Relaxed point defects in BiAl2Te4 (P4/nnc)

Each is one defect in a periodic cell, named by the atoms that it adds and removes. Nearby atoms may have rearranged, and its site needn't be the most stable one. Unless it was free, the lattice is the bulk crystal's, which may come from another functional.

One Bi vacancy (Al16Bi7Te32, charge +1), loosely relaxed in r2SCAN+rVV10:
55
Lattice="8.3258 8.3258 0 -8.3258 8.3258 0 0 0 13.4782" pbc="T T T"
Al -1.983 2.139 0.046
Al 2.125 6.156 0.048
Al -6.266 6.32 0.05
Al -2.166 10.372 0.066
Te -0.534 0.717 1.71
Te -3.442 3.606 1.694
Te 0.733 4.696 1.742
Te 3.605 7.596 1.716
Te -4.866 7.804 1.733
Te -0.715 8.883 1.72
Te -3.603 11.781 1.741
Te 0.581 13.238 1.743
Bi 2.078 10.429 1.792
Al -2.062 2.082 3.352
Al 2.124 6.213 3.383
Al -6.246 6.312 3.393
Al -2.115 10.368 3.389
Bi 2.044 2.125 3.804
Bi 2.107 10.442 4.947
Te -0.593 3.511 5.036
Te 0.654 7.625 5.046
Te 4.882 8.916 5.041
Te 3.481 4.702 5.084
Te -4.737 4.924 5.053
Te -7.646 7.792 5.071
Te -3.617 9.011 5.079
Te -0.741 11.901 5.06
Al -2 2.048 6.733
Al 2.055 6.172 6.764
Al -6.206 6.319 6.754
Al -2.156 10.446 6.755
Te -0.554 0.675 8.448
Te 3.438 7.709 8.435
Te -0.633 9.023 8.414
Te 4.79 11.745 8.407
Te 0.723 13.096 8.393
Te 0.692 4.714 8.469
Te -4.851 7.748 8.505
Te -3.585 11.793 8.508
Bi -2.081 14.566 8.463
Bi -2.091 6.224 8.563
Al -2.047 2.064 10.112
Al 2.082 6.217 10.133
Al 2.073 14.557 10.134
Al -2.094 10.35 10.152
Bi -2.076 14.553 11.611
Bi -2.079 6.233 11.72
Te -0.554 3.484 11.768
Te 3.483 4.71 11.787
Te -7.653 7.743 11.777
Te 0.727 7.696 11.844
Te -3.605 8.988 11.817
Te 4.835 9.026 11.848
Te -0.643 11.753 11.859
Te 3.432 13.095 11.852

One Bi vacancy (Al16Bi7Te32, charge -1), relaxed in r2SCAN+rVV10:
55
Lattice="8.3258 8.3258 0 -8.3258 8.3258 0 0 0 13.4782" pbc="T T T"
Al -2.012 2.104 0.066
Al 2.116 6.147 0.058
Al -6.249 6.326 0.062
Al -2.146 10.39 0.073
Te -0.551 0.71 1.749
Te -3.445 3.594 1.716
Te 3.564 7.613 1.715
Te -4.861 7.808 1.731
Te -0.715 8.915 1.746
Te -3.575 11.825 1.742
Te 0.598 13.232 1.737
Te 0.696 4.718 1.76
Bi 2.068 10.431 1.814
Al -2.07 2.085 3.384
Bi 2.047 2.164 3.424
Al 2.076 6.243 3.396
Al -6.226 6.31 3.39
Al -2.103 10.429 3.402
Te -0.583 3.485 5.041
Te 3.444 4.707 5.036
Te 4.881 8.903 5.049
Te -3.61 9.052 5.048
Bi 2.093 10.439 4.987
Te -4.733 4.907 5.053
Te 0.598 7.621 5.081
Te -7.61 7.8 5.054
Te -0.713 11.927 5.071
Al -2.003 2.038 6.721
Al 2.046 6.156 6.738
Al -6.208 6.33 6.732
Al -2.141 10.434 6.725
Te 3.444 7.669 8.43
Te -0.631 9.02 8.409
Te 4.795 11.733 8.415
Te 0.756 13.107 8.416
Te -0.572 0.67 8.459
Te 0.696 4.706 8.474
Te -4.838 7.752 8.484
Te -3.568 11.785 8.485
Bi -2.087 6.211 8.551
Bi -2.067 14.538 8.554
Al 2.085 6.196 10.138
Al -6.237 6.258 10.137
Al -2.083 10.373 10.138
Al 6.26 10.37 10.133
Bi -2.086 6.218 11.719
Bi -2.062 14.528 11.723
Te -0.584 3.458 11.788
Te 3.471 4.702 11.801
Te -7.638 7.744 11.794
Te 0.725 7.669 11.846
Te -3.574 9.004 11.817
Te -0.607 11.737 11.843
Te 4.806 9.015 11.861
Te 3.428 13.102 11.851

One Bi vacancy (Al16Bi7Te32, charge +2, atomic moments summing to 0.6 μB), loosely relaxed in r2SCAN+rVV10:
55
Lattice="8.3258 8.3258 0 -8.3258 8.3258 0 0 0 13.4782" pbc="T T T"
Al 2.08 6.138 0.014
Al -2.113 10.369 0.003
Te 7.662 8.921 1.628
Te -3.453 11.951 1.604
Te -3.464 3.567 1.658
Te 0.691 4.664 1.704
Te 3.524 7.617 1.696
Te -4.869 7.862 1.659
Te -0.737 8.884 1.702
Bi 2.057 10.382 1.728
Te 0.625 13.242 1.673
Al -6.235 6.386 3.334
Al 6.208 10.329 3.308
Al -2.076 10.493 3.326
Al 2.016 6.224 3.352
Bi 1.969 2.273 3.816
Bi 2.07 10.444 4.893
Te -0.648 3.461 5.013
Te 3.478 4.716 4.968
Te -4.803 4.925 5.019
Te -7.648 7.842 4.995
Te 4.84 8.854 4.994
Te -3.617 9.143 5.002
Te -0.681 11.975 4.999
Te 0.611 7.61 5.09
Al 2.084 6.128 6.724
Al -6.271 6.353 6.703
Al 6.265 10.278 6.694
Al -2.096 10.508 6.678
Te 3.617 7.626 8.347
Te 0.589 13.137 8.338
Te 7.712 8.838 8.397
Te -0.666 9.071 8.411
Te 4.822 11.697 8.403
Te -3.514 11.96 8.4
Te 0.749 4.733 8.502
Bi -2.072 6.224 8.53
Te -4.883 7.706 8.494
Bi -2.053 14.547 9.235
Al 2.178 6.28 10.118
Al 6.305 10.299 10.102
Al -2.153 10.454 10.096
Al 2.035 14.483 10.101
Te -0.577 3.442 11.734
Bi -2.069 6.237 11.674
Te 3.655 4.834 11.809
Te 0.749 7.71 11.806
Te 4.911 8.824 11.838
Te -3.589 9.032 11.76
Te -0.646 11.87 11.819
Te 3.47 13.052 11.784
Te 0.566 15.932 11.806
Bi -1.951 14.433 13.103
Al -2.041 2.11 13.462
Al -6.155 6.289 13.476

One Al vacancy (Al15Bi8Te32, charge +1, atomic moments summing to 1.1 μB), loosely relaxed in r2SCAN+rVV10:
55
Lattice="8.3258 8.3258 0 -8.3258 8.3258 0 0 0 13.4782" pbc="T T T"
Al -2.103 10.376 0.011
Al 6.206 10.395 0.003
Te 1.705 5.897 0.789
Te -3.448 3.601 1.705
Te 3.712 7.627 1.723
Te -4.87 7.665 1.728
Te 7.518 8.842 1.706
Te -0.709 8.895 1.707
Te -3.524 11.806 1.718
Te 0.531 13.183 1.709
Bi -6.258 10.251 1.835
Bi 2.046 10.457 1.811
Al -2.097 10.355 3.398
Al 6.218 10.404 3.381
Al 1.98 14.544 3.428
Al 2.255 6.341 3.471
Te -0.669 3.565 4.992
Te 0.584 7.564 5.02
Bi -6.254 10.294 4.991
Bi 2.046 10.432 4.98
Te 3.573 4.792 5.067
Te -4.793 4.86 5.056
Te -3.435 8.84 5.09
Te 4.842 8.937 5.077
Te -0.753 11.9 5.056
Te 0.522 15.917 5.115
Al -2.055 2.111 6.741
Al 2.059 6.179 6.76
Al -2.097 10.396 6.758
Al 2.051 14.54 6.795
Te -0.62 0.693 8.443
Te 0.678 4.71 8.444
Te 3.414 7.707 8.426
Te 4.769 11.785 8.446
Bi -2.096 6.241 8.51
Bi 6.202 6.216 8.535
Te -4.901 7.723 8.458
Te -0.584 9.029 8.453
Te -3.61 11.752 8.452
Te 0.681 13.046 8.469
Al -2.074 2.082 10.145
Al 2.05 6.214 10.131
Al -2.104 10.38 10.131
Al 2.048 14.558 10.145
Te 3.46 4.662 11.705
Bi 6.143 6.211 11.697
Bi -2.061 6.261 11.667
Te 0.648 7.779 11.693
Te -7.663 7.751 11.789
Te -3.594 8.997 11.808
Te 4.7 9.042 11.788
Te -0.635 11.781 11.811
Te 3.411 13.063 11.83
Te -0.569 3.452 11.861
Al 1.99 14.554 13.443

One Al vacancy (Al15Bi8Te32, charge -1, atomic moments summing to 1.2 μB), relaxed in r2SCAN+rVV10:
55
Lattice="8.3258 8.3258 0 -8.3258 8.3258 0 0 0 13.4782" pbc="T T T"
Al -2.077 2.1 0.013
Te -3.432 3.61 1.709
Te 0.578 4.885 1.709
Te -4.764 7.636 1.678
Te 3.575 7.629 1.695
Te -0.688 8.936 1.653
Te 7.602 8.915 1.715
Te -3.459 11.899 1.656
Te 0.599 13.205 1.69
Bi 2.06 2.097 1.785
Bi 2.096 10.428 1.784
Al -2.073 10.417 3.35
Al -2.091 2.092 3.391
Al -6.243 6.266 3.369
Al 2.081 6.265 3.37
Te 3.583 4.884 5.032
Te 0.588 7.63 5.045
Te -3.437 8.913 5.028
Bi -6.221 10.42 4.955
Bi 2.067 10.429 4.958
Te -0.733 11.935 5.031
Te -0.702 3.571 5.083
Te -4.762 4.88 5.052
Te 4.851 8.936 5.086
Te 0.602 15.962 5.059
Al -2.088 10.427 6.729
Al -2.084 2.09 6.776
Al 2.07 6.232 6.753
Al 2.075 14.573 6.769
Te 0.749 4.741 8.416
Te -4.867 7.732 8.427
Te -0.547 9.075 8.392
Te -3.642 11.738 8.419
Te 0.689 13.094 8.426
Te -0.65 0.655 8.452
Bi -1.931 6.221 8.507
Te 3.348 7.661 8.501
Te 4.792 11.815 8.471
Bi 6.051 6.247 8.559
Al -2.083 10.397 10.071
Al 6.244 10.392 10.147
Al 2.08 14.57 10.109
Bi -1.892 6.246 11.66
Bi 6.091 6.221 11.708
Te 0.813 7.661 11.72
Te -0.628 11.819 11.745
Te -0.527 3.41 11.8
Te 3.413 4.744 11.802
Te -7.626 7.732 11.791
Te -3.513 8.983 11.764
Te 4.707 9.073 11.828
Te 3.47 13.094 11.794
Al -6.241 6.248 13.449
Al -2.079 10.418 13.441
Al 2.092 6.231 13.466

One Al vacancy (Al15Bi8Te32, charge -3), relaxed in r2SCAN+rVV10:
55
Lattice="8.3258 8.3258 0 -8.3258 8.3258 0 0 0 13.4782" pbc="T T T"
Al -2.086 2.087 0.016
Te -3.455 3.577 1.71
Te 0.533 4.845 1.722
Te -4.758 7.614 1.666
Te 3.617 7.67 1.71
Te -0.722 8.885 1.669
Te 7.618 8.929 1.714
Te -3.441 11.94 1.668
Te 0.573 13.227 1.683
Bi 1.968 2.28 1.832
Bi 2.177 10.242 1.827
Al 2.074 6.264 3.221
Al -6.247 6.261 3.324
Al -2.083 10.413 3.314
Al -2.084 2.089 3.389
Bi 2.079 2.138 4.996
Te -4.766 4.878 5.042
Te 3.546 4.895 5.014
Te 0.616 7.617 5.035
Te -3.476 8.932 4.992
Bi 2.095 10.376 4.995
Te -0.692 11.89 4.997
Te -0.733 3.58 5.098
Te 4.89 8.919 5.09
Te 0.611 15.953 5.061
Al 2.079 6.241 6.747
Al -2.081 10.407 6.677
Al 2.082 14.564 6.745
Al -2.085 2.086 6.787
Te -4.873 7.72 8.436
Te -0.601 9.046 8.373
Te -3.576 11.753 8.37
Te 0.711 13.082 8.432
Te -0.615 0.679 8.467
Te 0.723 4.768 8.461
Bi -2.043 6.243 8.493
Bi 6.195 6.219 8.48
Te 3.441 7.709 8.465
Te 4.769 11.793 8.486
Al -2.088 10.396 10.084
Al 6.243 10.388 10.164
Al 2.078 14.566 10.154
Al 2.085 6.231 10.263
Bi 6.057 6.12 11.65
Te 3.496 4.659 11.735
Bi -1.889 6.338 11.658
Te -0.563 3.436 11.809
Te -7.61 7.74 11.793
Te 0.677 7.785 11.755
Te -3.553 9.018 11.779
Te 4.727 9.031 11.825
Te -0.604 11.78 11.763
Te 3.438 13.067 11.799
Al -2.084 10.414 13.475
Al 2.076 14.568 13.472

One Al vacancy (Al15Bi8Te32, charge +2, atomic moments summing to 0.6 μB), relaxed in r2SCAN+rVV10:
55
Lattice="8.3258 8.3258 0 -8.3258 8.3258 0 0 0 13.4782" pbc="T T T"
Al -2.125 10.387 0.047
Te 1.979 6.055 0.116
Te -3.461 3.612 1.683
Te -4.866 7.639 1.724
Te 3.78 7.732 1.691
Te 7.517 8.82 1.677
Te -0.719 8.889 1.718
Te -3.561 11.83 1.736
Te 0.502 13.181 1.745
Bi -6.29 10.209 1.814
Bi 2.017 10.483 1.85
Al 6.195 10.378 3.311
Al -2.13 10.348 3.402
Al 1.988 14.541 3.44
Al 3.041 6.972 4.021
Te -0.723 3.512 4.982
Te 0.706 7.559 4.97
Bi -6.281 10.289 4.959
Bi 1.946 10.502 5.03
Te -4.797 4.871 5.077
Te -3.445 8.826 5.105
Te 4.805 8.961 5.056
Te -0.796 11.897 5.087
Te 0.529 15.948 5.109
Te 3.696 4.791 5.212
Al -2.038 2.102 6.802
Al 2.045 6.148 6.784
Al -2.122 10.363 6.796
Al 2.038 14.548 6.799
Te 0.613 4.669 8.396
Te 3.405 7.722 8.411
Te 4.715 11.742 8.44
Te -0.623 0.661 8.461
Bi -2.183 6.224 8.533
Bi 6.183 6.2 8.53
Te -4.939 7.736 8.485
Te -0.611 8.98 8.486
Te -3.611 11.728 8.528
Te 0.655 13.033 8.453
Al 2.021 6.179 9.998
Al 6.208 10.377 10.137
Al 2.009 14.536 10.13
Al -2.105 10.343 10.18
Te 3.409 4.565 11.572
Bi -2.195 6.174 11.691
Bi 6.187 6.212 11.684
Te 0.616 7.685 11.665
Te -0.628 3.435 11.831
Te -7.7 7.713 11.804
Te 4.677 9.002 11.776
Te -0.633 11.758 11.838
Te 3.365 13.027 11.815
Te -3.618 8.988 11.853
Al 6.172 10.375 13.467
Al 1.971 14.52 13.473

One Al vacancy (Al15Bi8Te32, charge -2, atomic moments summing to 0.6 μB), relaxed in r2SCAN+rVV10:
55
Lattice="8.3258 8.3258 0 -8.3258 8.3258 0 0 0 13.4782" pbc="T T T"
Al -2.086 2.087 0.009
Al -2.082 10.415 0.003
Te -3.455 3.581 1.7
Te 0.516 4.887 1.723
Te -4.771 7.637 1.668
Te 3.635 7.639 1.73
Te -0.716 8.888 1.674
Te 7.619 8.932 1.705
Te -3.443 11.94 1.669
Te 0.594 13.201 1.683
Bi 1.98 2.272 1.807
Bi 2.164 10.267 1.819
Al -6.246 6.263 3.33
Al 2.067 6.263 3.267
Al -2.086 10.412 3.321
Al -2.085 2.093 3.378
Bi 2.076 2.135 4.969
Te -4.763 4.877 5.038
Te 3.553 4.895 5.025
Te 0.602 7.624 5.046
Te -3.471 8.928 5.005
Bi 2.09 10.389 4.984
Te -0.7 11.895 5.002
Te -0.739 3.584 5.079
Te 4.885 8.916 5.065
Te 0.608 15.956 5.057
Al 2.076 6.247 6.747
Al -2.077 10.407 6.686
Al 2.082 14.564 6.741
Al -2.079 2.078 6.778
Te 0.727 4.751 8.446
Te -4.869 7.716 8.436
Te -0.599 9.038 8.396
Te -3.572 11.754 8.396
Te 0.707 13.082 8.429
Te -0.607 0.683 8.46
Bi -2.054 6.231 8.507
Bi 6.204 6.227 8.488
Te 3.439 7.728 8.456
Te 4.763 11.779 8.473
Al -2.085 10.393 10.097
Al 2.076 14.564 10.145
Al 2.087 6.227 10.213
Al 6.241 10.384 10.157
Te 3.503 4.706 11.749
Bi 6.114 6.145 11.652
Bi -1.949 6.305 11.668
Te -0.569 3.443 11.804
Te -7.612 7.74 11.792
Te 0.676 7.731 11.774
Te -3.564 9.029 11.79
Te 4.73 9.02 11.825
Te -0.588 11.767 11.771
Te 3.438 13.065 11.798
Al 2.08 14.57 13.473

One Te vacancy (Al16Bi8Te31, charge +2), relaxed in r2SCAN+rVV10:
55
Lattice="8.3258 8.3258 0 -8.3258 8.3258 0 0 0 13.4782" pbc="T T T"
Al -2.086 10.394 0.024
Al 6.188 10.373 0.044
Te -3.432 3.636 1.688
Te -4.821 7.648 1.696
Te 3.741 7.773 1.678
Te 7.567 8.828 1.688
Te -0.684 8.897 1.697
Te -3.518 11.854 1.697
Te 0.517 13.229 1.686
Bi -6.244 10.216 1.788
Bi 2.025 10.515 1.823
Al 6.203 10.368 3.316
Al -2.105 10.375 3.355
Al 2.007 14.553 3.4
Al 2.939 6.927 3.964
Bi -6.256 10.281 4.938
Te -0.729 3.497 4.994
Te -4.778 4.869 5.034
Te 0.671 7.552 4.997
Te -3.439 8.844 5.036
Te 4.79 8.923 5.021
Bi 1.949 10.514 4.997
Te -0.788 11.924 5.047
Te 0.554 15.941 5.088
Te 3.684 4.795 5.174
Al -2.13 10.377 6.741
Al 2.063 6.147 6.796
Al 6.254 10.39 6.766
Al 2.074 14.547 6.769
Te -0.642 0.643 8.432
Te 0.655 4.666 8.436
Te -4.893 7.746 8.434
Te 3.448 7.685 8.431
Te -0.608 8.983 8.377
Te 4.687 11.731 8.404
Te 0.716 13.023 8.43
Bi -2.136 6.223 8.521
Te -3.605 11.711 8.481
Bi -2.123 14.455 8.486
Al 2.005 6.21 10.055
Al -2.067 10.333 10.109
Al 6.188 10.377 10.062
Al 2.063 14.558 10.09
Bi -2.015 14.428 11.639
Bi -2.148 6.188 11.694
Te 0.65 7.839 11.66
Te -0.67 3.386 11.802
Te 3.4 4.798 11.835
Te -7.645 7.737 11.756
Te -3.576 9.009 11.815
Te 4.72 8.954 11.825
Te -0.561 11.727 11.782
Te 3.439 13.063 11.787
Al 2.755 7.059 12.892
Al 2.016 14.554 13.435

One Te vacancy (Al16Bi8Te31, charge -2), loosely relaxed in r2SCAN+rVV10:
55
Lattice="8.3258 8.3258 0 -8.3258 8.3258 0 0 0 13.4782" pbc="T T T"
Al -6.218 6.268 0.022
Al 6.246 10.386 0.029
Al 2.002 5.806 0.084
Te 3.489 7.52 1.612
Te -4.805 7.706 1.637
Te -0.535 0.78 1.66
Te -3.471 3.57 1.681
Te -0.791 8.959 1.691
Te -3.402 12.079 1.708
Te 0.607 13.196 1.696
Bi 2.074 10.327 1.755
Bi 1.897 3.481 1.88
Al -2.021 2.094 3.324
Al 2.298 5.899 3.348
Al -6.211 6.326 3.309
Al -2.164 10.42 3.396
Te 0.666 7.402 4.885
Bi 2.091 10.273 4.9
Te -7.66 7.7 5.045
Te 4.922 8.893 4.984
Te -0.675 11.827 5.046
Te 3.494 13.139 5.013
Te -0.69 3.586 5.053
Te -3.458 8.89 5.067
Bi -6.146 10.467 5.212
Te 3.821 4.887 5.278
Al -2.088 2.093 6.693
Al 2.12 6.218 6.741
Al -2.037 10.335 6.748
Al 2.054 14.559 6.707
Te -0.637 0.693 8.409
Te 0.726 4.735 8.431
Te -4.875 7.694 8.424
Te 3.394 7.796 8.442
Te 4.725 11.757 8.407
Te 0.662 13.085 8.408
Bi -2.082 6.201 8.508
Bi 6.186 6.238 8.478
Te -0.541 8.959 8.458
Te -3.512 11.698 8.457
Al 2.07 6.243 10.115
Al -2.03 10.35 10.138
Al 6.21 10.388 10.103
Al 2.051 14.552 10.099
Te 3.55 4.718 11.622
Bi 6.233 6.249 11.641
Bi -2.129 6.191 11.674
Te -0.627 3.465 11.774
Te -7.609 7.738 11.768
Te -3.6 9.031 11.786
Te 4.741 9.021 11.805
Te -0.59 11.765 11.82
Te 3.386 13.03 11.771
Te 0.68 7.547 11.918
Al -2.17 10.44 13.475

One Te vacancy (Al16Bi8Te31, charge -4), relaxed in r2SCAN+rVV10:
55
Lattice="8.3258 8.3258 0 -8.3258 8.3258 0 0 0 13.4782" pbc="T T T"
Al -6.167 6.252 0.045
Al 1.893 6.057 0.136
Al 6.319 10.319 0.067
Al -2.039 10.413 0.074
Te -4.775 7.709 1.637
Te -3.432 11.893 1.634
Te -3.394 3.553 1.681
Bi 0.753 4.212 1.678
Te 3.468 7.57 1.679
Te 7.641 8.811 1.678
Te -0.696 8.856 1.719
Te 0.626 13.214 1.697
Bi 2.139 10.374 1.792
Al 1.967 6.012 3.248
Al -1.953 2.046 3.306
Al -6.177 6.33 3.307
Al -2.11 10.436 3.296
Bi 2.114 10.36 4.941
Te -4.741 4.866 5.017
Te 0.637 7.576 5.032
Te 4.912 8.902 5.001
Te -3.461 8.95 5.021
Te -0.678 11.865 5.038
Bi 2.131 2.137 5.113
Te -0.708 3.556 5.083
Te 3.624 4.87 5.065
Te 0.674 15.963 5.069
Al 2.136 6.214 6.706
Al -2.049 10.348 6.704
Al 6.251 10.384 6.716
Al 2.1 14.542 6.719
Te -0.608 0.637 8.404
Te 0.774 4.718 8.432
Te -4.831 7.676 8.437
Te 3.487 7.716 8.432
Te -0.548 8.967 8.406
Te 0.756 13.026 8.434
Te -3.529 11.685 8.456
Te 4.755 11.725 8.451
Bi -2.081 14.479 8.514
Bi -2.029 6.163 8.558
Al 2.124 6.222 10.123
Al -2.004 10.331 10.125
Al 6.248 10.316 10.109
Al 2.131 14.515 10.122
Bi -2.081 14.496 11.693
Te -0.569 3.357 11.757
Te 3.487 4.747 11.779
Bi -1.975 6.179 11.758
Te -7.57 7.684 11.762
Te 0.734 7.705 11.774
Te -3.472 8.972 11.813
Te 4.779 8.975 11.822
Te -0.526 11.727 11.789
Te 3.488 13.035 11.811

One Te vacancy (Al16Bi8Te31, charge +1, atomic moments summing to 0.6 μB), relaxed in r2SCAN+rVV10:
55
Lattice="8.3258 8.3258 0 -8.3258 8.3258 0 0 0 13.4782" pbc="T T T"
Al -2.109 10.388 0.036
Al 2.089 14.53 -0.001
Al 6.199 10.357 0.068
Te -4.743 7.577 1.627
Te -3.431 3.626 1.687
Te 3.781 7.742 1.681
Te -0.681 8.898 1.694
Te 7.637 8.883 1.697
Te -3.477 11.908 1.695
Te 0.536 13.207 1.697
Bi 1.939 2.309 1.841
Bi 2.027 10.523 1.822
Al -6.228 6.274 3.321
Al -2.121 10.373 3.339
Al 6.216 10.369 3.309
Al 2.96 6.928 3.969
Bi 2.039 2.048 4.919
Te -0.771 3.522 5.018
Te -4.786 4.861 5.032
Te 0.68 7.54 4.989
Te -3.469 8.857 5.009
Te 4.79 8.923 5.016
Bi 1.954 10.529 4.991
Te -0.792 11.905 5.046
Te 0.597 15.961 5.032
Te 3.725 4.827 5.22
Al -2.14 10.348 6.724
Al 2.056 14.56 6.733
Al 2.06 6.155 6.804
Al 6.238 10.391 6.772
Te 0.65 4.659 8.435
Te -4.902 7.725 8.43
Te -0.623 8.956 8.376
Te 7.674 8.959 8.427
Te 4.668 11.71 8.422
Te 0.693 13.028 8.396
Bi -2.158 6.199 8.532
Te 3.428 7.687 8.458
Te -3.595 11.695 8.481
Bi -2.137 14.451 8.485
Al 1.994 6.19 10.074
Al -2.072 10.309 10.112
Al 6.183 10.356 10.073
Al 2.048 14.529 10.079
Bi -1.997 14.397 11.639
Bi -2.194 6.154 11.714
Te 0.643 7.804 11.691
Te -0.678 3.372 11.802
Te 3.393 4.778 11.841
Te -7.643 7.673 11.772
Te 4.742 8.921 11.845
Te -3.589 9.002 11.816
Te -0.562 11.698 11.779
Te 3.42 13.012 11.753
Al 2.763 7.037 12.911

One Te vacancy (Al16Bi8Te31, charge -1, atomic moments summing to 0.5 μB), relaxed in r2SCAN+rVV10:
55
Lattice="8.3258 8.3258 0 -8.3258 8.3258 0 0 0 13.4782" pbc="T T T"
Al -6.216 6.27 0.025
Al 6.235 10.386 0.031
Al 2.149 5.9 0.09
Te -4.804 7.712 1.639
Te -0.529 0.795 1.666
Te -3.478 3.574 1.683
Te 3.539 7.534 1.661
Te -0.777 8.949 1.69
Bi 2.055 10.375 1.75
Te -3.367 12.076 1.704
Te 0.606 13.194 1.701
Bi 1.94 3.426 1.822
Al -2.043 2.087 3.322
Al 2.289 5.899 3.333
Al -6.199 6.322 3.313
Al -2.139 10.413 3.395
Te 0.66 7.391 4.872
Bi 2.08 10.278 4.894
Te -0.731 3.614 5.043
Te -7.663 7.705 5.035
Te 4.913 8.892 4.999
Te 3.487 13.128 5.02
Bi 2.138 2.213 5.053
Te -3.479 8.904 5.054
Te -0.682 11.838 5.051
Te 3.815 4.906 5.261
Al -2.055 10.352 6.743
Al 6.235 10.414 6.705
Al 2.056 14.563 6.709
Al 2.102 6.221 6.751
Te -0.626 0.698 8.415
Te 0.724 4.715 8.432
Te -4.871 7.69 8.427
Te -0.571 8.957 8.439
Te 4.718 11.745 8.417
Te 0.654 13.092 8.402
Bi -2.095 6.184 8.519
Bi 6.194 6.251 8.498
Te 3.381 7.777 8.469
Te -3.521 11.724 8.453
Al 2.068 6.206 10.135
Al -2.051 10.344 10.128
Al 6.208 10.38 10.113
Al 2.043 14.551 10.098
Te 3.55 4.679 11.665
Bi -2.163 6.174 11.691
Bi -2.061 14.567 11.658
Te -0.64 3.466 11.785
Te -7.618 7.734 11.774
Te -3.609 9.029 11.789
Te 4.745 8.998 11.813
Te -0.579 11.744 11.797
Te 3.384 13.028 11.772
Te 0.697 7.501 11.968
Al -2.152 10.426 13.465

One Te vacancy (Al16Bi8Te31, charge -3, atomic moments summing to 0.6 μB), relaxed in r2SCAN+rVV10:
55
Lattice="8.3258 8.3258 0 -8.3258 8.3258 0 0 0 13.4782" pbc="T T T"
Al -6.157 6.24 0.038
Al -2.037 10.42 0.049
Al 2.013 5.945 0.137
Al 6.302 10.298 0.064
Te -4.749 7.688 1.63
Te -3.41 11.913 1.624
Te -3.405 3.531 1.686
Te 3.488 7.561 1.679
Te 7.639 8.804 1.677
Te -0.686 8.875 1.714
Te 0.641 13.193 1.695
Bi 0.793 4.189 1.827
Bi 2.119 10.369 1.781
Al -1.985 2.009 3.309
Al 2.014 6.089 3.323
Al -6.165 6.321 3.297
Al -2.108 10.444 3.295
Bi 2.098 2.233 4.931
Bi 2.114 10.379 4.937
Te -4.743 4.865 5.018
Te -7.642 7.666 5.032
Te 4.899 8.885 5.02
Te -3.485 8.971 5.003
Te -0.683 11.871 5.031
Te -0.749 3.562 5.078
Te 3.667 4.922 5.095
Te 0.623 7.595 5.061
Al -6.225 6.246 6.7
Al 2.124 6.23 6.738
Al -2.062 10.364 6.696
Al 6.244 10.366 6.731
Te -0.594 0.649 8.417
Te 0.766 4.71 8.434
Te -4.828 7.679 8.437
Te -0.571 8.969 8.401
Te -3.525 11.709 8.446
Te 0.736 13.056 8.396
Bi -2.043 6.166 8.533
Te 3.466 7.722 8.469
Te 4.754 11.722 8.453
Bi -2.082 14.508 8.524
Al 2.123 6.192 10.143
Al -2.024 10.337 10.118
Al 6.254 10.331 10.125
Al 2.115 14.51 10.109
Bi -2.043 6.174 11.705
Bi -2.047 14.498 11.701
Te -0.582 3.379 11.79
Te 3.529 4.692 11.75
Te -7.566 7.682 11.766
Te -3.49 8.983 11.809
Te 4.782 8.96 11.817
Te -0.517 11.716 11.769
Te 3.462 13.01 11.788
Te 0.729 7.595 11.861

One interstitial Bi atom (Al16Bi9Te32, charge +1), loosely relaxed in r2SCAN+rVV10:
57
Lattice="8.3258 8.3258 0 -8.3258 8.3258 0 0 0 13.4782" pbc="T T T"
Te 3.422 7.569 1.643
Te -0.714 0.726 1.658
Te -3.474 3.616 1.665
Te 0.537 4.814 1.674
Bi 6.231 6.235 1.745
Te -4.692 7.624 1.66
Te -0.655 8.843 1.679
Te -3.413 11.729 1.666
Te 0.739 13.198 1.665
Bi -6.23 10.396 1.799
Bi 2.089 10.405 1.792
Al -2.139 2.157 3.402
Al 1.993 6.163 3.408
Al -6.148 6.299 3.407
Al -1.994 10.298 3.416
Te -4.712 4.847 5.045
Te 3.588 4.85 5.009
Te -3.445 8.861 5.044
Te 4.884 8.882 5
Bi -6.227 10.396 4.967
Bi 2.101 10.394 4.964
Te -0.697 11.888 5.028
Te 0.6 15.93 5.029
Te -0.698 3.583 5.051
Te 0.579 7.604 5.068
Al 2.103 6.222 6.737
Al -2.075 10.386 6.728
Al 6.261 10.37 6.718
Al 2.088 14.538 6.732
Te -0.576 0.66 8.379
Te 0.736 4.711 8.408
Te -4.866 7.716 8.41
Te 3.478 7.721 8.394
Te -0.581 8.997 8.398
Te 4.746 11.729 8.396
Te -3.57 11.758 8.393
Te 0.715 13.036 8.388
Bi -2.062 14.529 8.364
Bi -2.079 6.199 8.468
Al 2.127 6.215 10.061
Al 6.245 10.332 10.055
Al -2.074 10.391 10.062
Al 2.06 14.545 10.061
Bi -2.072 6.205 11.621
Te -0.589 3.426 11.717
Te 0.716 7.699 11.731
Te 3.46 13.049 11.733
Bi -2.068 14.533 11.713
Te 3.471 4.687 11.761
Te -7.617 7.735 11.759
Te -3.553 8.999 11.75
Te 4.744 8.989 11.775
Te -0.553 11.755 11.755
Al 1.998 6.117 13.376
Al -6.151 6.297 13.382
Al -1.98 10.299 13.393
Al 6.17 10.479 13.384
